Relaxed structures: P63/m PrBr3(10-10) on P-3c1 Mg4Ta2O9(0001)

2 cells of PrBr3(10-10) on 3 of Mg4Ta2O9(0001), with [1-213] along [1-100]; the film is strained by +0.1% and −2.9% in the plane and +1.2% along its normal. The learned potential PET-MAD placed the film on the substrate, for up to three pairs of terminations. DFT then relaxed up to 6 Å on each side of the interface, with the rest of the substrate held and the rest of the film rigid, and the same atoms of each slab alone.

The interface (36 Br, 36 Mg, 81 O, 12 Pr and 18 Ta atoms), relaxed in r2SCAN+rVV10:
183
Lattice="0 8.8946 0 -7.7029 -4.4473 0 0 0 56" pbc="T T F"
Mg -5.136 2.961 7.193
Mg 0 2.961 7.193
Mg -2.568 7.409 7.193
O -5.867 -1.52 7.58
O -3.458 0.121 7.58
O -6.083 1.387 7.577
O -0.947 1.387 7.577
O -3.299 2.927 7.58
O -6.026 4.568 7.58
O -0.89 4.568 7.58
O -3.515 5.834 7.577
O -0.732 7.375 7.58
Ta -5.136 -0.004 8.41
Ta -2.568 4.443 8.41
Ta -0.001 8.89 8.41
Mg -2.568 1.479 8.942
Mg -5.136 5.926 8.942
Mg -0.001 5.926 8.942
O -6.956 -3.149 9.896
O -4.386 -1.299 9.899
O -6.635 -0.003 9.896
O -1.5 -0.003 9.896
O -4.389 1.298 9.896
O -6.954 3.148 9.899
O -1.819 3.148 9.899
O -4.067 4.444 9.896
O -1.821 5.745 9.896
Mg -2.569 -1.483 10.765
Mg -5.136 2.964 10.765
Mg -0.001 2.964 10.765
Ta -5.135 0 11.391
Ta 0 0 11.391
Ta -2.567 4.447 11.391
O -6.103 -1.423 12.21
O -3.419 -0.127 12.21
O -5.883 1.55 12.21
O -0.748 1.55 12.21
O -3.536 3.025 12.21
O -5.987 4.32 12.21
O -0.851 4.32 12.21
O -3.316 5.997 12.21
O -0.968 7.472 12.21
Mg -5.135 -2.965 13.164
Mg -2.568 1.482 13.164
Mg 0 5.93 13.164
Mg -2.568 -1.482 13.615
Mg -5.135 2.965 13.615
Mg 0 2.965 13.615
O -6.735 -3.025 14.568
O -4.387 -1.55 14.568
O -6.852 0.127 14.568
O -1.716 0.127 14.568
O -4.167 1.423 14.568
O -6.955 2.897 14.568
O -1.819 2.897 14.568
O -4.284 4.574 14.568
O -1.6 5.87 14.568
Ta -5.135 0 15.378
Ta 0 0 15.378
Ta -2.568 4.447 15.378
Mg -5.135 -2.965 16.047
Mg -2.568 1.482 16.047
Mg 0 5.93 16.047
O -5.878 -1.287 16.879
O -3.65 0 16.879
O -5.878 1.287 16.879
O -0.743 1.287 16.879
O -3.31 3.161 16.879
O -6.217 4.447 16.879
O -1.082 4.447 16.879
O -3.31 5.734 16.879
O -0.743 7.608 16.879
Mg -2.568 -1.482 17.712
Mg -5.135 2.965 17.712
Mg 0 2.965 17.712
Ta -5.135 0 18.381
Ta 0 0 18.381
Ta -2.568 4.447 18.381
O -6.955 -2.897 19.19
O -4.167 -1.423 19.19
O -6.852 -0.127 19.19
O -1.716 -0.127 19.19
O -4.387 1.55 19.19
O -6.735 3.025 19.19
O -1.6 3.025 19.19
O -4.284 4.32 19.19
O -1.819 5.997 19.19
Mg -5.135 -2.965 20.144
Mg -2.568 1.482 20.144
Mg 0 5.93 20.144
Mg -2.568 -1.482 20.595
Mg -5.135 2.965 20.595
Mg 0 2.965 20.595
O -5.883 -1.55 21.548
O -3.419 0.127 21.548
O -6.103 1.423 21.548
O -0.968 1.423 21.548
O -3.316 2.898 21.548
O -5.987 4.574 21.548
O -0.851 4.574 21.548
O -3.536 5.87 21.548
O -0.748 7.345 21.548
Ta -5.123 0 22.377
Ta -0.009 0.011 22.378
Ta -2.572 4.434 22.385
Mg -7.702 1.486 22.846
Mg -2.57 1.477 23.016
Mg -5.131 5.928 22.998
O -4.392 -1.285 23.845
O -6.948 -3.18 23.855
O -1.494 0.002 23.854
O -6.691 0.08 23.903
O -4.383 1.295 23.858
O -6.983 3.061 23.922
O -1.828 3.144 23.857
O -4.044 4.46 23.876
O -1.721 5.75 23.927
Mg -0.002 2.952 24.833
Mg -2.573 -1.484 24.856
Mg -5.124 2.963 24.871
Ta -5.107 0.009 25.372
Ta -0.011 0.018 25.382
Ta -2.572 4.404 25.402
Mg -0.002 5.924 25.53
O -6.071 -1.423 26.079
O -5.882 1.505 26.148
O -0.879 4.324 26.143
O -0.937 7.494 26.136
O -3.448 -0.128 26.22
O -0.752 1.521 26.205
O -3.495 3.011 26.244
O -6.023 4.332 26.189
O -3.301 5.941 26.195
Mg -5.133 -2.962 26.613
Mg -2.557 1.451 26.754
Br -1.703 -0.001 29.036
Br -5.602 -2.155 29.096
Br -3.983 3.944 30.359
Br -0.127 6.161 30.373
Pr -3.089 6.866 30.746
Pr -6.963 4.63 30.753
Br -4.601 0.587 31.084
Br -0.765 2.802 31.087
Br -5.416 -2.469 32.72
Br -1.563 -0.252 32.732
Pr -6.94 0.172 33.017
Pr -3.086 2.393 33.023
Br -6.04 3.069 33.243
Br -2.194 5.29 33.242
Br -4.396 0.208 34.74
Br -0.544 2.431 34.74
Br -7.6 1.33 35.914
Br -3.749 3.554 35.914
Br -5.925 -1.584 37.399
Br -2.074 0.64 37.399
Pr -5.036 1.326 37.611
Pr -1.185 3.549 37.611
Br -6.562 3.969 38.031
Br -2.71 6.193 38.031
Br -7.364 0.907 39.575
Br -3.512 3.131 39.575
Pr -5.037 5.773 39.999
Pr -1.185 7.997 39.999
Br -4.146 -0.209 40.214
Br -0.294 2.015 40.214
Br -6.321 3.543 41.696
Br -2.47 5.767 41.696
Br -5.674 -2.005 42.869
Br -1.823 0.219 42.869
Br -4.014 4.006 44.392
Br -0.162 6.23 44.392
Pr -6.973 4.685 44.594
Pr -3.122 6.909 44.594
Br -4.647 0.651 44.978
Br -0.796 2.875 44.978
Br -5.448 -2.402 46.577
Br -1.596 -0.179 46.577
Pr -6.95 0.197 46.979
Pr -3.098 2.42 46.979
Br -6.089 3.151 47.254
Br -2.238 5.375 47.254
Br -4.541 0.473 48.78
Br -0.689 2.696 48.78

The strained slab of P63/m PrBr3(10-10) alone (36 Br and 12 Pr atoms), relaxed in r2SCAN+rVV10:
48
Lattice="0 8.8946 0 -7.7029 -4.4473 0 0 0 33.6" pbc="T T F"
Br -5.458 -2.4 6.894
Br -1.606 -0.176 6.894
Br -3.92 3.83 8.39
Br -0.068 6.053 8.39
Pr -6.908 4.558 8.695
Pr -3.057 6.782 8.696
Br -4.552 0.48 9.04
Br -0.7 2.703 9.04
Br -5.363 -2.566 10.671
Br -1.512 -0.342 10.671
Pr -6.882 0.066 11.012
Pr -3.03 2.29 11.012
Br -5.987 2.965 11.221
Br -2.135 5.189 11.221
Br -4.331 0.09 12.732
Br -0.48 2.313 12.732
Br -7.536 1.212 13.905
Br -3.684 3.436 13.905
Br -5.861 -1.702 15.391
Br -2.009 0.522 15.391
Pr -4.972 1.208 15.603
Pr -1.12 3.431 15.603
Br -6.498 3.851 16.023
Br -2.646 6.075 16.023
Br -7.299 0.789 17.567
Br -3.448 3.013 17.567
Pr -4.972 5.655 17.991
Pr -1.121 7.878 17.991
Br -4.082 -0.327 18.206
Br -0.23 1.897 18.206
Br -6.257 3.425 19.687
Br -2.406 5.649 19.687
Br -5.61 -2.123 20.861
Br -1.759 0.1 20.861
Br -3.949 3.888 22.384
Br -0.098 6.112 22.384
Pr -6.909 4.567 22.585
Pr -3.057 6.791 22.585
Br -4.583 0.533 22.97
Br -0.731 2.757 22.97
Br -5.383 -2.52 24.569
Br -1.532 -0.297 24.569
Pr -6.885 0.079 24.971
Pr -3.034 2.302 24.971
Br -6.025 3.033 25.246
Br -2.173 5.257 25.246
Br -4.476 0.355 26.772
Br -0.625 2.578 26.772
